Relaxed crystal structures

Cr2OBr2 (Fddd), relaxed in r2SCAN+rVV10:
{"group": "Fddd", "origin": 2, "cell": {"a": 7.352, "b": 10.533, "c": 9.988}, "sites": [["Cr", "16c", 0, 0, 0], ["O", "8a", 0.125, 0.125, 0.125], ["Br", "16g", 0.125, 0.125, 0.8066]]}

CsCrBr3 (P63/mmc), relaxed in r2SCAN+rVV10:
{"group": "P6_3/mmc", "cell": {"a": 7.501, "c": 12.358}, "sites": [["Cs", "2a", 0, 0, 0], ["Cs", "2c", "1/3", "2/3", 0.25], ["Cr", "4f", "1/3", "2/3", 0.6214], ["Br", "6g", 0.5, 0, 0], ["Br", "6h", 0.8288, 0.6576, 0.25]]}

KCrBr3 (Cc), relaxed in r2SCAN+rVV10:
{"group": "Cc", "cell": {"a": 7.281, "b": 12.541, "c": 12.495, "beta": 92.54}, "sites": [["K", "4a", 0, 0.0241, 0], ["K", "4a", 0.9944, 0.6741, 0.2629], ["Cr", "4a", 0.9922, 0.3502, 0.1316], ["Cr", "4a", 0.9923, 0.3151, 0.3872], ["Br", "4a", 1.0153, 0.5328, 0.0461], ["Br", "4a", 0.2546, 0.2826, 0.9924], ["Br", "4a", 0.7446, 0.3015, 0.9811], ["Br", "4a", 0.9752, 0.1672, 0.2173], ["Br", "4a", 0.7437, 0.4199, 0.2789], ["Br", "4a", 0.2371, 0.4085, 0.2787]]}

KCrBr3 (Cc), relaxed in r2SCAN+U+rVV10:
{"group": "Cc", "cell": {"a": 7.304, "b": 12.495, "c": 12.801, "beta": 94.03}, "sites": [["K", "4a", 0, 0.0285, 0], ["K", "4a", 0.9743, 0.6723, 0.2696], ["Cr", "4a", 0.9755, 0.3505, 0.1345], ["Cr", "4a", 0.9716, 0.3122, 0.3946], ["Br", "4a", -0.022, 0.5371, 0.0571], ["Br", "4a", 0.2537, 0.3006, 0.9938], ["Br", "4a", 0.7426, 0.2976, 0.9797], ["Br", "4a", 0.9779, 0.1654, 0.2145], ["Br", "4a", 0.7111, 0.4057, 0.2851], ["Br", "4a", 0.1997, 0.4161, 0.2885]]}

TlCrBr3 (C2/c), relaxed in r2SCAN+rVV10:
{"group": "C2/c", "cell": {"a": 7.192, "b": 12.371, "c": 6.507, "beta": 84.21}, "sites": [["Tl", "4e", 0, 0.334, 0.25], ["Cr", "4a", 0, 0, 0], ["Br", "4e", 0, 0.8391, 0.25], ["Br", "8f", 0.2599, 0.0845, 0.1788]]}

CrBr2 (P21/c), relaxed in r2SCAN+rVV10:
{"group": "P2_1/c", "cell": {"a": 6.145, "b": 3.911, "c": 6.523, "beta": 86.88}, "sites": [["Cr", "2a", 0, 0, 0], ["Br", "4e", 0.2422, 0.4346, 0.1729]]}
